Relaxed structures from a DFT study of interstitial H near the interface of amorphous SiO2 on amorphous InGaZnO4 (model 2)

They can include metastable forms and reference structures, such as a clean host or a free molecule. Learned potentials proposed many of the starting structures, and made any amorphous part.

A periodic cell (Ga20HIn20O150Si35Zn20, charge -1), relaxed in r2SCAN:
246
Lattice="11 0 0 0 11 0 0 0 26.7144" pbc="T T T"
O 1.297 6.977 0.023
In 0.127 9.198 0.068
Zn 8.903 1.032 0.234
O 6.894 1.228 0.201
O 3.503 9.052 0.163
Zn 10.605 3.349 0.543
O 7.105 3.754 0.563
H 9.263 7.664 0.56
O 6.722 6.829 0.703
O 6.874 9.422 0.963
O 9.747 10.505 1.037
Ga 2.591 10.556 1.156
Zn 2.724 7.614 1.333
O 9.894 7.834 1.282
Zn 6.086 0.155 1.578
Zn 0.044 6.114 1.631
O 9.401 2.328 1.694
Zn 2.244 2.643 1.696
O 3.996 6.255 1.714
O 1.441 9.195 1.802
O 0.84 4.137 1.867
O 9.076 5.359 1.929
O 4.223 10.977 1.906
O 1.581 0.9 2.086
In 8.524 9.278 2.392
Zn 10.518 0.804 2.472
In 5.768 6.704 2.606
In 7.908 3.44 2.664
O 1.405 6.779 2.893
O 3.416 3.366 2.961
O 6.54 1.97 3.291
In 2.916 5.338 3.299
O 7.525 7.688 3.425
O 6.821 5.119 3.618
Ga 4.489 10.169 3.604
O 6.345 10.266 3.625
O 8.912 10.925 3.567
Ga 8.663 6.057 3.722
Ga 1.464 8.511 3.656
O 3.41 8.692 3.681
In 0.185 3.719 3.863
Zn 4.742 2.408 3.958
Zn 1.888 0.81 4.19
O 0.184 1.709 4.218
O 9.21 4.15 4.343
O 4.491 6.311 4.446
O 3.806 0.641 4.494
Ga 7.297 0.722 4.503
O 9.999 6.931 4.58
O 0.85 10.031 4.585
O 1.636 4.718 5.116
Zn 6.912 8.665 5.122
Zn 10.079 0.189 5.168
Ga 5.801 5.173 5.299
O 4.614 3.67 5.545
O 1.744 7.808 5.537
Ga 3.673 7.766 5.452
O 8.621 1.445 5.644
O 5.007 9.106 5.816
O 6.639 6.798 6.146
O 8.271 9.649 6.098
O 6.166 0.999 6.206
Ga 2.834 3.662 6.16
In 0.205 6.382 6.171
O 2.431 1.843 6.352
In 9.072 3.332 6.415
O 7.071 4.28 6.404
In 4.233 0.201 6.534
Ga 1.067 9.52 6.452
O 10.997 0.039 6.919
O 3.938 6.799 7.05
O 9.535 5.342 7.22
O 2.686 9.901 7.243
Zn 7.866 0.461 7.306
Zn 6.169 2.747 7.262
Ga 7.724 5.861 7.346
Ga 0.916 1.536 7.431
O 10.927 3.08 7.417
Zn 5.547 7.847 7.45
O 10.858 8.381 7.469
Ga 9.037 8.893 7.564
O 2.868 4.178 7.912
O 8.055 2.33 8.128
O 1.068 6.142 8.223
Ga 2.973 6.015 8.379
O 8.189 7.475 8.388
O 4.406 0.665 8.599
Zn 0.004 4.546 8.705
O 8.382 10.189 8.779
Zn 3.345 2.55 8.881
O 5.422 3.092 9.007
O 5.424 8.826 9.017
O 1.669 1.468 9.114
O 7.181 5.295 9.085
Ga 0.658 7.856 9.241
In 3.522 9.753 9.169
O 2.577 7.789 9.581
Ga 8.595 2.744 9.817
O 4.174 5.798 9.821
Ga 8.717 6.208 9.825
Ga 5.646 4.676 9.927
O 0.523 9.616 10.04
Zn 9.855 10.603 10.003
O 9.946 1.54 10.189
O 9.482 4.418 10.188
O 10.331 7.104 10.264
In 7.058 8.976 10.259
In 5.277 1.358 10.433
Ga 0.679 2.021 10.533
O 3.704 2.682 10.858
O 1.032 3.838 10.856
O 7.356 2.187 11.111
Ga 3.69 7.117 11.135
O 3.501 10.634 11.068
O 7.883 7.153 11.196
O 6.115 10.635 11.326
O 8.761 9.766 11.513
Ga 2.733 3.942 11.663
O 5.892 4.761 11.771
In 1.58 10.142 11.756
Zn 10.567 4.703 11.928
O 5.3 7.878 11.864
O 0.896 1.12 12.111
O 2.968 5.716 12.242
In 9.662 7.971 12.254
O 2.715 8.301 12.309
In 7.691 0.435 12.397
Zn 6.902 3.403 12.68
In 4.436 9.676 12.727
In 6.683 6.44 12.769
O 10.768 6.318 12.888
Zn 1.46 7.069 13.16
O 0.308 9.08 13.327
O 2.602 3.436 13.441
O 6.213 1.821 13.496
O 10.334 3.465 13.622
O 8.062 4.74 13.569
O 2.437 10.536 13.821
O 8.977 0.709 13.892
In 0.963 2.116 13.893
O 8.158 7.596 13.852
In 3.481 5.105 14.248
O 5.578 10.459 14.235
O 5.289 6.245 14.436
Si 1.148 9.874 14.502
Si 9.169 4.092 14.587
Si 5.624 0.981 14.759
O 0.174 0.076 15.04
O 2.174 6.513 15.08
O 4.175 1.562 15.228
Si 9.537 10.971 15.175
Si 8.169 8.106 15.381
O 8.998 9.477 15.392
O 8.306 3.02 15.456
O 1.642 2.476 15.75
Si 5.307 7.25 15.738
O 4.032 8.244 15.677
O 9.858 4.999 15.772
O 6.609 8.163 15.846
O 1.451 8.932 15.78
O 6.599 1.136 16.065
Si 3.173 2.421 16.13
Si 2.518 7.765 16.06
O 3.875 3.997 16.162
O 9.193 0.771 16.53
Si 7.988 1.839 16.5
O 8.85 7.213 16.531
O 5.108 6.226 16.987
Si 9.398 5.817 17.091
Si 4.658 4.742 17.425
O 2.516 7.46 17.638
O 3.185 1.931 17.665
O 5.925 3.878 17.844
O 8.253 5.046 17.942
O 7.974 2.396 18.018
O 10.563 6.158 18.167
O 0.755 0.748 18.408
Si 7.398 3.806 18.513
O 3.649 4.801 18.663
Si 2.033 1.738 18.77
O 1.406 3.151 19.248
Si 2.571 7.875 19.195
O 9.878 9.73 19.271
O 2.973 9.419 19.43
Si 10.858 0.02 19.56
Si 10.857 6.511 19.724
O 1.139 7.483 19.816
O 2.901 1.044 19.959
O 3.658 7.015 20.014
O 7.336 3.808 20.122
Si 3.791 5.421 20.157
O 9.908 1.095 20.342
O 0.107 5.098 20.5
O 9.699 7.388 20.464
Si 2.562 10.565 20.51
Si 1.251 3.953 20.644
Si 9.305 8.951 20.622
O 0.964 10.489 20.635
O 5.232 5.186 20.775
O 2.633 4.717 21.029
O 7.717 8.995 21.001
Si 6.506 4.421 21.368
Si 9.382 0.559 21.789
O 0.979 2.822 21.767
O 9.832 9.953 21.848
O 7.762 0.483 21.914
O 3.22 10.393 21.945
O 7.412 5.498 22.128
O 5.953 3.245 22.322
Si 7.261 9.952 22.263
O 5.674 9.786 22.363
O 10.009 1.511 22.925
Si 4.406 10.539 23.01
Si 0.446 2.231 23.163
O 4.862 1.056 23.297
O 9.639 4.969 23.37
Si 8.271 5.852 23.445
O 8.847 7.373 23.393
Si 5.322 2.559 23.623
O 7.878 9.688 23.753
O 1.357 1.16 23.986
O 3.964 3.297 24.175
O 0.471 3.449 24.211
O 0.946 5.97 24.36
Si 8.906 8.621 24.424
O 3.878 9.858 24.363
Si 10.771 4.861 24.496
O 6.435 2.642 24.806
O 7.447 5.544 24.769
O 3.196 7.325 24.903
O 10.347 9.123 24.875
Si 4.014 8.645 25.417
Si 2.076 6.301 25.481
O 5.605 8.327 25.491
Si 1.165 1.22 25.615
Si 3.441 3.429 25.7
O 8.206 8.105 25.835
O 2.809 4.893 25.922
O 10.149 4.845 26.017
O 10.703 1.703 26.109
O 2.283 2.346 26.193
O 1.579 10.79 26.245
Si 6.274 2.659 26.427
Si 6.762 8.229 26.593
O 4.677 2.979 26.677
In 8.146 5.445 26.678

A periodic cell (Ga20HIn20O150Si35Zn20, charge +1), relaxed in r2SCAN:
246
Lattice="11 0 0 0 11 0 0 0 26.7144" pbc="T T T"
In 10.986 9.089 0.143
O 6.94 1.379 0.202
O 3.556 9.11 0.155
Zn 9.001 1.248 0.273
O 7.221 3.865 0.482
Zn 10.739 3.599 0.593
O 6.715 6.789 0.706
Zn 5.85 0.03 0.904
O 6.824 9.395 0.885
O 9.731 10.65 1.026
Ga 2.547 10.571 1.132
Zn 2.649 7.611 1.229
O 9.796 7.994 1.507
Zn 2.307 2.601 1.723
O 3.931 6.307 1.718
O 4.233 0.082 1.814
O 9.523 2.56 1.824
O 8.986 5.488 1.881
O 1.515 9.201 1.863
O 0.975 4.137 2.037
H 8.509 6.335 1.966
O 1.623 0.892 2.197
In 8.465 9.359 2.317
Zn 10.549 0.81 2.475
In 7.848 3.537 2.618
In 5.705 6.699 2.592
Zn 10.639 6.694 2.572
O 3.516 3.38 2.925
O 1.47 6.873 3.03
In 2.808 5.281 3.204
O 6.592 2.088 3.427
O 7.455 7.68 3.398
Ga 4.577 10.303 3.474
O 6.71 5.08 3.599
O 8.92 10.938 3.571
Ga 1.705 8.617 3.69
O 6.383 10.252 3.75
In 10.999 3.644 3.806
O 3.602 8.778 3.804
Zn 4.764 2.402 3.973
Zn 1.897 0.859 4.309
O 0.133 1.676 4.27
O 9.084 4.184 4.428
Ga 8.27 6.12 4.371
O 4.44 6.257 4.449
O 3.861 0.638 4.523
Ga 7.353 0.76 4.476
O 10.001 6.76 4.514
O 0.933 10.012 4.651
O 1.493 4.661 5.092
Zn 6.922 8.769 5.082
Zn 10.063 0.094 5.19
Ga 5.676 5.064 5.293
Ga 3.8 7.714 5.534
O 4.5 3.614 5.556
O 1.869 7.767 5.636
O 8.652 1.409 5.696
O 7.015 6.626 5.78
O 5.161 8.974 6.05
Ga 2.718 3.622 6.13
O 8.381 9.609 6.057
In 0.264 6.339 6.165
O 6.211 0.947 6.255
O 2.313 1.812 6.267
O 6.953 4.208 6.441
In 4.336 0.071 6.531
In 9.049 3.29 6.47
Ga 1.093 9.484 6.486
O 10.987 10.973 6.956
O 4.23 6.644 7.081
O 9.513 5.344 7.174
O 2.724 9.876 7.245
Zn 7.915 0.416 7.323
Zn 6.161 2.645 7.326
Ga 7.687 5.764 7.327
Ga 0.869 1.501 7.426
O 10.831 8.306 7.426
O 10.905 3.066 7.463
Zn 5.719 7.844 7.618
Ga 9 8.818 7.567
O 2.836 4.149 7.88
O 8.051 2.298 8.16
O 1.108 6.099 8.184
O 7.896 7.476 8.246
Ga 3.042 5.992 8.346
O 4.405 0.651 8.584
Zn 3.342 2.526 8.85
Zn 0.105 4.489 8.79
O 8.372 10.116 8.78
O 5.404 3.051 9.039
O 1.676 1.432 9.083
O 7.166 5.229 9.071
Ga 0.657 7.815 9.201
O 5.353 8.81 9.165
In 3.478 9.768 9.196
O 2.578 7.754 9.506
O 4.173 5.765 9.83
Ga 8.65 6.145 9.822
Ga 8.595 2.698 9.851
Ga 5.632 4.628 9.952
O 0.519 9.573 10.023
Zn 9.835 10.56 10.009
O 10.197 7.15 10.085
O 9.963 1.499 10.157
O 9.46 4.39 10.19
In 6.998 8.971 10.364
In 5.215 1.337 10.475
Ga 0.695 1.986 10.51
O 3.65 2.679 10.835
O 1.01 3.835 10.761
O 7.345 2.161 11.125
Ga 3.712 7.105 11.126
O 3.481 10.656 11.078
O 7.847 7.121 11.175
O 6.077 10.648 11.362
O 8.719 9.752 11.521
Ga 2.697 3.957 11.637
In 1.555 10.131 11.749
O 5.895 4.74 11.77
Zn 10.528 4.64 11.931
O 5.303 7.878 11.901
O 0.9 1.116 12.098
O 2.97 5.713 12.228
In 9.637 7.961 12.225
O 2.704 8.296 12.236
In 7.632 0.425 12.458
Zn 6.908 3.391 12.698
O 10.799 6.331 12.718
In 6.676 6.413 12.793
In 4.383 9.66 12.774
Zn 1.471 7.062 13.147
O 0.303 9.056 13.296
O 2.53 3.442 13.398
O 6.163 1.832 13.492
O 8.075 4.744 13.528
O 10.332 3.48 13.604
O 9.021 0.739 13.835
O 8.175 7.569 13.822
O 2.437 10.487 13.799
In 0.93 2.099 13.897
O 5.587 10.468 14.215
In 3.442 5.069 14.258
O 5.263 6.195 14.414
Si 1.135 9.848 14.486
Si 9.16 4.099 14.579
Si 5.594 0.987 14.767
O 0.173 0.066 14.999
O 2.145 6.509 15.046
Si 9.53 10.981 15.136
O 4.137 1.541 15.227
O 8.954 9.498 15.307
O 8.287 3.012 15.404
Si 8.165 8.103 15.351
O 4.015 8.221 15.607
O 1.619 2.474 15.734
Si 5.288 7.221 15.707
O 9.834 5.015 15.754
O 6.596 8.127 15.781
O 1.428 8.912 15.759
O 6.589 1.143 16.049
Si 2.507 7.754 16.043
Si 3.143 2.406 16.143
O 3.843 3.983 16.145
O 9.188 0.779 16.486
Si 7.982 1.846 16.477
O 8.873 7.246 16.504
O 5.082 6.213 16.959
Si 9.372 5.834 17.084
Si 4.632 4.732 17.415
O 2.528 7.477 17.617
O 3.154 1.925 17.671
O 5.895 3.852 17.807
O 8.185 5.074 17.881
O 7.987 2.419 17.979
O 10.521 6.14 18.178
O 0.731 0.76 18.425
Si 7.372 3.813 18.476
O 3.618 4.811 18.641
Si 2.01 1.743 18.795
Si 2.552 7.896 19.182
O 1.395 3.164 19.256
O 9.851 9.753 19.292
O 2.961 9.436 19.431
Si 10.84 0.032 19.585
Si 10.838 6.522 19.729
O 1.108 7.511 19.769
O 2.884 1.051 19.977
O 3.626 7.028 20.001
O 7.319 3.794 20.079
Si 3.78 5.438 20.135
O 9.911 1.111 20.384
O 0.122 5.122 20.516
O 9.684 7.402 20.471
Si 2.546 10.57 20.524
Si 9.291 8.966 20.644
O 0.949 10.486 20.647
Si 1.258 3.966 20.655
O 5.248 5.234 20.694
O 2.652 4.716 21.03
O 7.702 9.025 21.018
Si 6.509 4.468 21.306
Si 9.4 0.57 21.835
O 0.999 2.829 21.779
O 9.825 9.956 21.881
O 7.781 0.513 21.977
O 7.464 5.557 21.992
O 3.185 10.405 21.972
O 5.932 3.35 22.312
O 5.656 9.875 22.347
Si 7.248 9.985 22.276
O 10.049 1.513 22.971
Si 4.393 10.622 22.998
O 4.806 1.159 23.25
Si 0.476 2.257 23.185
O 9.648 4.966 23.312
Si 8.296 5.879 23.326
O 8.91 7.387 23.351
Si 5.287 2.65 23.594
O 7.821 9.656 23.773
O 1.377 1.216 24.064
O 3.947 3.393 24.192
O 0.515 3.503 24.206
O 0.932 6.046 24.282
Si 10.789 4.908 24.431
Si 8.894 8.615 24.409
O 3.942 9.976 24.405
O 7.41 5.547 24.613
O 6.415 2.699 24.77
O 3.197 7.408 24.817
O 10.283 9.183 24.924
Si 2.041 6.424 25.401
Si 4.019 8.697 25.381
O 5.591 8.291 25.466
Si 1.179 1.303 25.684
Si 3.441 3.556 25.716
O 8.185 7.989 25.784
O 2.748 5.003 25.918
O 10.167 4.907 25.957
O 10.765 1.897 26.219
O 2.345 2.41 26.268
O 1.502 10.85 26.317
Si 6.305 2.806 26.38
In 8.219 5.578 26.462
Si 6.76 8.157 26.542
O 1.286 7.191 26.61
O 4.724 3.167 26.68

A periodic cell (Ga20HIn20O150Si35Zn20, charge -1), relaxed in r2SCAN:
246
Lattice="11 0 0 0 11 0 0 0 26.7144" pbc="T T T"
O 1.437 7.012 0.008
O 6.989 1.315 0.137
In 8.442 5.812 0.095
Zn 8.973 0.918 0.188
O 3.5 9.087 0.164
Zn 10.561 3.356 0.535
O 7.212 3.886 0.462
O 6.788 6.978 0.732
O 9.829 7.5 0.997
O 9.863 10.409 0.995
O 7.019 9.518 1.105
Ga 2.558 10.569 1.109
Zn 2.792 7.681 1.406
Zn 6.112 0.222 1.483
O 9.416 2.241 1.646
Zn 0.146 6.189 1.606
Zn 2.171 2.683 1.703
O 4.068 6.287 1.711
O 1.424 9.207 1.749
O 4.242 0 1.856
O 0.803 4.178 1.906
O 9.031 5.155 2.035
O 1.589 0.914 2.094
Zn 10.555 0.784 2.416
In 8.881 9.017 2.361
In 7.836 3.329 2.488
In 5.844 6.674 2.58
O 3.439 3.376 2.907
O 1.515 6.799 2.872
O 6.51 1.813 3.173
In 2.947 5.336 3.262
O 7.649 7.537 3.514
H 10.47 8.494 3.459
Ga 4.431 10.205 3.539
O 8.927 10.84 3.503
O 6.709 5.019 3.613
Ga 1.194 8.588 3.578
Ga 8.574 5.823 3.743
O 3.312 8.764 3.698
O 6.264 10.135 3.801
Zn 4.753 2.384 3.902
In 10.995 3.934 3.865
Zn 1.886 0.941 4.192
O 0.185 1.876 4.189
O 8.946 3.832 4.327
Ga 7.351 0.585 4.375
O 10.272 6.055 4.424
O 4.473 6.351 4.439
O 3.802 0.678 4.481
O 0.935 10.201 4.646
Zn 10.151 0.288 5.066
O 1.651 4.698 5.116
Zn 6.821 8.633 5.097
Ga 5.736 5.157 5.293
Ga 3.562 7.799 5.384
O 4.568 3.651 5.495
O 1.608 7.854 5.515
O 8.555 1.3 5.638
O 4.905 9.065 5.922
Ga 2.806 3.63 6.133
O 8.191 9.531 6.126
In 0.272 6.327 6.196
O 6.574 6.758 6.174
O 6.096 0.989 6.261
O 2.391 1.822 6.372
In 8.961 3.235 6.375
O 6.99 4.253 6.439
Ga 1.014 9.555 6.447
In 4.194 0.15 6.51
O 10.904 0.039 6.942
O 3.793 6.786 7.001
Zn 7.777 0.361 7.249
O 9.481 5.32 7.179
Zn 6.112 2.692 7.268
O 2.606 9.927 7.288
Ga 0.854 1.524 7.42
O 10.845 3.057 7.367
Ga 7.666 5.816 7.36
Zn 5.424 7.801 7.432
O 10.812 8.357 7.477
Ga 8.987 8.847 7.586
O 2.853 4.142 7.893
O 8.017 2.273 8.119
O 1.016 6.09 8.232
Ga 2.928 5.97 8.364
O 8.153 7.425 8.413
O 4.357 0.638 8.609
Zn 10.865 4.527 8.633
O 8.318 10.149 8.79
Zn 3.293 2.51 8.866
O 5.383 3.07 9.015
O 5.357 8.738 9.045
O 1.597 1.482 9.112
O 7.151 5.247 9.11
Ga 0.611 7.842 9.238
In 3.489 9.727 9.165
O 2.518 7.767 9.575
Ga 8.549 2.716 9.796
O 4.138 5.787 9.805
Ga 8.677 6.186 9.834
Ga 5.602 4.651 9.933
Zn 9.798 10.598 9.989
O 0.455 9.595 10.053
O 9.9 1.527 10.213
O 9.454 4.392 10.17
O 10.298 7.075 10.267
In 7.006 8.952 10.253
In 5.24 1.346 10.417
Ga 0.632 2.02 10.549
O 3.664 2.658 10.852
O 1.007 3.82 10.899
O 7.312 2.175 11.096
Ga 3.656 7.105 11.123
O 3.459 10.604 11.063
O 7.848 7.141 11.197
O 6.073 10.627 11.305
O 8.707 9.75 11.51
Ga 2.713 3.92 11.674
In 1.538 10.133 11.745
O 5.853 4.753 11.775
Zn 10.549 4.704 11.922
O 5.263 7.87 11.869
O 0.879 1.115 12.121
O 2.95 5.701 12.237
In 9.631 7.969 12.248
O 2.675 8.284 12.294
In 7.639 0.418 12.397
Zn 6.895 3.402 12.667
In 4.384 9.661 12.74
In 6.657 6.433 12.77
O 10.737 6.319 12.883
Zn 1.433 7.055 13.16
O 0.276 9.084 13.311
O 6.196 1.829 13.482
O 2.606 3.427 13.453
O 8.058 4.741 13.539
O 10.325 3.467 13.621
O 8.137 7.596 13.844
O 2.424 10.512 13.809
O 8.955 0.712 13.861
In 0.951 2.121 13.903
In 3.469 5.108 14.25
O 5.568 10.474 14.203
O 5.276 6.246 14.428
Si 1.122 9.871 14.489
Si 9.158 4.105 14.579
Si 5.611 0.993 14.749
O 0.157 0.087 15.012
O 2.156 6.515 15.069
O 4.165 1.575 15.212
Si 9.515 10.985 15.152
O 8.287 3.042 15.449
Si 8.151 8.118 15.371
O 8.982 9.489 15.368
O 4.009 8.256 15.621
O 9.848 5.026 15.75
Si 5.29 7.269 15.719
O 1.644 2.489 15.752
O 6.586 8.19 15.818
O 1.419 8.927 15.763
Si 2.504 7.774 16.044
O 6.59 1.147 16.05
Si 3.178 2.445 16.127
O 3.88 4.023 16.157
O 9.181 0.793 16.503
Si 7.974 1.859 16.498
O 8.82 7.223 16.522
O 5.095 6.258 16.973
Si 9.408 5.84 17.082
Si 4.673 4.768 17.424
O 2.538 7.486 17.619
O 3.22 1.973 17.66
O 5.958 3.918 17.807
O 7.966 2.409 18.017
O 8.293 5.051 17.951
O 10.589 6.203 18.13
O 0.799 0.796 18.374
Si 7.412 3.829 18.522
O 3.698 4.822 18.683
Si 2.066 1.783 18.77
O 1.447 3.198 19.244
Si 2.596 7.914 19.178
O 9.91 9.783 19.207
O 3.007 9.458 19.398
Si 10.894 0.064 19.521
Si 10.878 6.557 19.695
O 1.16 7.53 19.787
O 2.935 1.081 19.949
O 3.684 7.056 19.992
O 7.337 3.855 20.126
Si 3.834 5.467 20.173
O 9.959 1.158 20.288
O 9.711 7.442 20.407
O 0.137 5.146 20.469
Si 2.594 10.598 20.489
Si 1.282 4.002 20.643
Si 9.319 9.01 20.56
O 0.995 10.519 20.591
O 5.278 5.275 20.802
O 7.729 9.07 20.917
O 2.664 4.768 21.031
Si 6.509 4.43 21.4
Si 9.401 0.623 21.727
O 7.776 0.565 21.788
O 1.005 2.872 21.76
O 9.85 10.017 21.772
O 3.242 10.424 21.924
O 5.865 3.216 22.243
Si 7.278 10.039 22.179
O 7.427 5.4 22.271
O 5.697 9.83 22.307
O 10.027 1.554 22.88
Si 4.425 10.543 22.999
Si 0.464 2.268 23.154
O 4.886 1.045 23.343
O 8.73 7.479 23.317
O 9.756 5.149 23.404
Si 8.323 5.918 23.52
Si 5.323 2.567 23.605
O 7.936 9.847 23.655
O 1.375 1.194 23.97
O 3.968 3.291 24.18
O 0.476 3.476 24.204
Si 8.895 8.725 24.35
O 3.872 9.825 24.319
O 1.112 5.968 24.365
Si 10.876 4.926 24.523
O 6.488 2.731 24.724
O 10.387 9.124 24.753
O 7.639 5.653 24.923
O 3.38 7.286 24.94
Si 4.067 8.683 25.441
Si 2.225 6.295 25.503
Si 1.19 1.216 25.604
O 5.665 8.535 25.588
Si 3.501 3.408 25.726
O 8.191 8.34 25.767
O 2.897 4.876 25.992
O 10.732 1.716 26.096
O 10.303 4.897 26.057
O 2.323 2.338 26.215
O 1.577 10.78 26.212
Si 6.393 2.767 26.353
O 4.777 2.978 26.653
Si 6.851 8.402 26.655
In 0.085 8.976 26.698

A periodic cell (Ga20HIn20O150Si35Zn20, net moment 1 μB), relaxed in r2SCAN:
246
Lattice="11 0 0 0 11 0 0 0 26.7144" pbc="T T T"
O 1.435 7.006 0.022
In 8.41 5.787 0.075
Zn 8.983 0.921 0.198
O 7.005 1.31 0.153
O 3.494 9.043 0.208
Zn 10.563 3.355 0.531
O 7.21 3.879 0.464
O 6.777 6.972 0.745
O 9.841 7.529 1.028
O 9.886 10.421 1.029
O 7.047 9.516 1.11
Ga 2.575 10.587 1.115
Zn 6.143 0.223 1.514
Zn 0.133 6.159 1.546
Zn 2.747 7.713 1.456
O 9.426 2.254 1.661
Zn 2.183 2.669 1.676
O 4.027 6.337 1.699
O 1.439 9.195 1.763
O 4.26 10.991 1.849
O 0.825 4.186 1.903
O 9.044 5.16 2.01
O 1.607 0.902 2.121
Zn 10.565 0.804 2.432
In 8.877 9.03 2.369
In 7.835 3.335 2.487
In 5.836 6.69 2.585
O 1.535 6.82 2.832
O 3.471 3.372 2.854
O 6.524 1.813 3.183
In 2.954 5.307 3.263
O 7.668 7.54 3.517
H 10.483 8.51 3.487
Ga 4.439 10.203 3.54
O 8.925 10.845 3.534
O 6.709 5.027 3.584
Ga 1.173 8.615 3.627
Ga 8.599 5.836 3.714
O 3.3 8.771 3.683
O 6.274 10.132 3.784
Zn 4.761 2.385 3.886
In 0.004 3.928 3.851
Zn 1.9 0.978 4.247
O 0.174 1.878 4.179
O 8.956 3.882 4.328
Ga 7.328 0.593 4.422
O 10.332 6.075 4.362
O 4.479 6.359 4.407
O 3.824 0.678 4.484
O 0.931 10.233 4.669
Zn 10.146 0.279 5.075
O 1.675 4.705 5.071
Zn 6.839 8.637 5.102
Ga 5.747 5.158 5.276
Ga 3.563 7.804 5.372
O 4.566 3.665 5.458
O 1.6 7.862 5.488
O 8.588 1.322 5.641
O 4.912 9.068 5.895
Ga 2.813 3.643 6.12
O 8.211 9.547 6.119
O 6.142 0.984 6.222
In 0.256 6.34 6.199
O 6.569 6.761 6.154
O 2.368 1.838 6.316
In 8.979 3.267 6.382
O 6.994 4.254 6.421
In 4.231 0.139 6.506
Ga 1.013 9.575 6.473
O 10.902 0.066 6.942
O 3.79 6.789 6.972
O 9.483 5.345 7.129
Zn 7.825 0.38 7.274
Zn 6.139 2.691 7.268
Ga 7.667 5.828 7.346
O 2.621 9.926 7.273
Ga 0.858 1.554 7.413
O 10.864 3.095 7.358
Zn 5.421 7.799 7.424
O 10.816 8.368 7.465
Ga 8.985 8.852 7.593
O 2.858 4.157 7.873
O 8.027 2.284 8.111
O 1.018 6.096 8.214
Ga 2.931 5.99 8.356
O 8.152 7.423 8.395
O 4.376 0.646 8.582
Zn 10.906 4.527 8.675
O 8.322 10.151 8.792
Zn 3.31 2.536 8.862
O 5.386 3.074 8.997
O 5.363 8.756 9.019
O 1.622 1.499 9.088
O 7.16 5.243 9.087
Ga 0.614 7.852 9.241
In 3.492 9.737 9.164
O 2.522 7.767 9.551
Ga 8.556 2.713 9.802
O 4.154 5.802 9.782
Ga 8.675 6.186 9.829
Ga 5.611 4.657 9.921
O 0.461 9.607 10.04
Zn 9.786 10.596 10.019
O 9.923 1.53 10.169
O 9.457 4.394 10.157
O 10.293 7.083 10.248
In 6.986 8.943 10.273
In 5.241 1.353 10.417
Ga 0.65 2.02 10.533
O 3.672 2.676 10.838
O 1.01 3.833 10.854
O 7.316 2.164 11.09
Ga 3.668 7.103 11.119
O 3.456 10.618 11.051
O 7.847 7.135 11.19
O 6.061 10.63 11.293
O 8.692 9.745 11.516
Ga 2.709 3.929 11.667
In 1.537 10.136 11.741
O 5.867 4.754 11.755
O 5.276 7.883 11.848
Zn 10.553 4.693 11.925
O 0.886 1.123 12.107
O 2.964 5.702 12.228
In 9.626 7.965 12.252
O 2.682 8.286 12.271
In 7.601 0.401 12.429
Zn 6.902 3.403 12.661
In 4.375 9.664 12.74
In 6.657 6.428 12.772
O 10.75 6.321 12.86
Zn 1.442 7.063 13.161
O 0.284 9.079 13.3
O 2.583 3.432 13.438
O 6.176 1.845 13.476
O 8.062 4.744 13.526
O 10.324 3.473 13.611
O 8.962 0.718 13.843
O 8.138 7.589 13.838
O 2.427 10.506 13.797
In 0.94 2.117 13.903
O 5.589 10.486 14.176
In 3.455 5.098 14.259
O 5.264 6.243 14.414
Si 1.123 9.869 14.483
Si 9.156 4.109 14.575
Si 5.604 1.001 14.748
O 0.156 0.087 14.993
O 2.152 6.521 15.064
Si 9.513 10.988 15.139
O 4.153 1.559 15.219
O 8.974 9.493 15.343
O 8.286 3.039 15.433
Si 8.15 8.116 15.366
O 4.008 8.257 15.614
O 1.637 2.483 15.747
O 9.841 5.03 15.745
Si 5.284 7.262 15.713
O 6.583 8.179 15.806
O 1.419 8.93 15.758
O 6.59 1.151 16.041
Si 2.503 7.777 16.046
Si 3.167 2.431 16.138
O 3.869 4.01 16.158
O 9.181 0.794 16.489
Si 7.975 1.862 16.49
O 8.829 7.232 16.517
O 5.082 6.247 16.961
Si 9.4 5.842 17.082
Si 4.664 4.759 17.424
O 2.536 7.494 17.621
O 3.201 1.959 17.67
O 5.949 3.908 17.802
O 8.273 5.058 17.938
O 7.971 2.413 18.006
O 10.577 6.195 18.137
O 0.784 0.786 18.393
Si 7.406 3.828 18.513
O 3.691 4.814 18.684
Si 2.053 1.771 18.787
Si 2.588 7.909 19.186
O 9.891 9.779 19.226
O 1.435 3.187 19.26
O 2.997 9.451 19.422
Si 10.879 0.056 19.54
Si 10.867 6.552 19.701
O 1.15 7.523 19.788
O 2.921 1.071 19.969
O 3.676 7.047 19.995
O 7.329 3.846 20.118
Si 3.825 5.458 20.176
O 9.944 1.149 20.312
O 9.699 7.435 20.418
O 0.127 5.143 20.479
Si 2.577 10.589 20.511
Si 9.301 9.001 20.574
O 0.978 10.511 20.613
Si 1.271 3.999 20.652
O 5.268 5.26 20.81
O 7.71 9.06 20.935
O 2.656 4.761 21.037
Si 6.503 4.415 21.394
Si 9.387 0.61 21.748
O 7.761 0.554 21.82
O 0.991 2.879 21.783
O 9.83 10.003 21.796
O 3.216 10.417 21.954
O 5.867 3.2 22.246
Si 7.256 10.027 22.194
O 7.428 5.383 22.263
O 5.675 9.82 22.334
O 10.019 1.538 22.904
Si 4.403 10.533 23.023
Si 0.453 2.259 23.166
O 8.737 7.46 23.322
O 4.866 1.035 23.372
O 9.755 5.133 23.418
Si 8.319 5.9 23.51
Si 5.322 2.556 23.606
O 7.905 9.821 23.677
O 1.372 1.184 23.982
O 3.974 3.294 24.189
O 0.464 3.455 24.237
Si 8.884 8.709 24.347
O 1.117 5.952 24.382
O 3.855 9.819 24.357
Si 10.877 4.915 24.531
O 6.489 2.713 24.729
O 10.37 9.136 24.754
O 7.62 5.635 24.91
O 3.388 7.266 24.97
Si 2.227 6.276 25.52
Si 4.066 8.666 25.462
Si 1.195 1.204 25.61
O 5.663 8.549 25.618
Si 3.509 3.397 25.733
O 8.196 8.299 25.774
O 2.893 4.858 26.02
O 10.743 1.699 26.126
O 10.305 4.909 26.074
O 2.333 2.321 26.229
O 1.585 10.765 26.228
Si 6.396 2.752 26.354
O 4.781 2.962 26.662
Si 6.861 8.398 26.665
In 0.063 8.981 26.685
